Relaxed structures: Fddd TiSi2(111) on Fddd TiGe2(111)

1 cell of TiSi2(111) on 1 of TiGe2(111), with [1-10] along [1-10]; the film is strained by +4.6% and +3.1% in the plane and −1.4% along its normal. The learned potential PET-MAD placed the film on the substrate, for up to three pairs of terminations. DFT then relaxed up to 6 Å on each side of the interface, with the rest of the substrate held and the rest of the film rigid, and the same atoms of each slab alone.

The interface (12 Ge, 16 Si and 14 Ti atoms), relaxed in r2SCAN+rVV10:
42
Lattice="4.9729 0 0 1.2647 4.8769 0 0 0 38.4" pbc="T T F"
Ge 1.297 2.634 6.579
Ge 2.732 0.472 7.22
Ti 3.845 2.826 7.644
Ti 1.393 4.829 8.531
Ge 1.385 2.207 9.027
Ge 3.841 4.207 9.832
Ge 3.865 1.59 10.181
Ge 1.351 3.562 11.195
Ti 1.341 0.946 11.478
Ti 3.81 2.896 12.446
Ge 3.773 0.311 12.801
Ge 1.291 2.232 13.745
Ge 2.548 4.506 14.083
Ge 3.761 1.614 15.056
Ti 5.025 3.878 15.335
Ti 1.269 0.986 16.319
Ge 2.508 3.277 16.697
Ge 3.76 0.285 17.599
Si 4.96 2.578 17.897
Si 2.483 4.59 18.888
Ti 2.467 1.979 19.107
Ti 5.009 3.934 20.072
Si 4.985 1.35 20.37
Si 2.555 3.284 21.303
Si 2.406 0.725 21.537
Si 4.935 2.673 22.478
Ti 4.928 0.071 22.762
Ti 2.482 2.058 23.73
Si 3.754 4.329 24.011
Si 5.002 1.407 24.943
Si 1.163 3.719 25.207
Si 2.414 0.796 26.141
Ti 3.685 3.066 26.421
Ti 4.92 0.218 27.361
Si 1.277 2.429 27.646
Si 3.749 4.46 28.624
Si 3.608 1.897 28.877
Si 1.107 3.862 29.577
Ti 1.187 1.26 30.196
Ti 3.7 3.317 31.03
Si 3.596 0.795 31.317
Si 1.25 3.702 31.882

The strained slab of Fddd TiSi2(111) alone (16 Si and 8 Ti atoms), relaxed in r2SCAN+rVV10:
24
Lattice="4.9729 0 0 1.2647 4.8769 0 0 0 26.88" pbc="T T F"
Si 4.919 1.444 6.584
Si 2.566 4.38 7.222
Ti 2.476 1.849 7.482
Ti 5.008 3.901 8.305
Si 5.017 1.307 8.9
Si 2.559 3.252 9.635
Si 2.403 0.673 9.878
Si 4.931 2.696 10.873
Ti 4.966 0.053 11.13
Ti 2.488 2.049 12.096
Si 3.761 4.319 12.376
Si 5.009 1.398 13.309
Si 1.17 3.709 13.572
Si 2.421 0.786 14.507
Ti 3.692 3.057 14.787
Ti 4.927 0.208 15.726
Si 1.284 2.42 16.012
Si 3.755 4.451 16.99
Si 3.615 1.888 17.243
Si 1.114 3.853 17.943
Ti 1.193 1.25 18.562
Ti 3.707 3.307 19.395
Si 3.603 0.785 19.683
Si 1.256 3.692 20.247
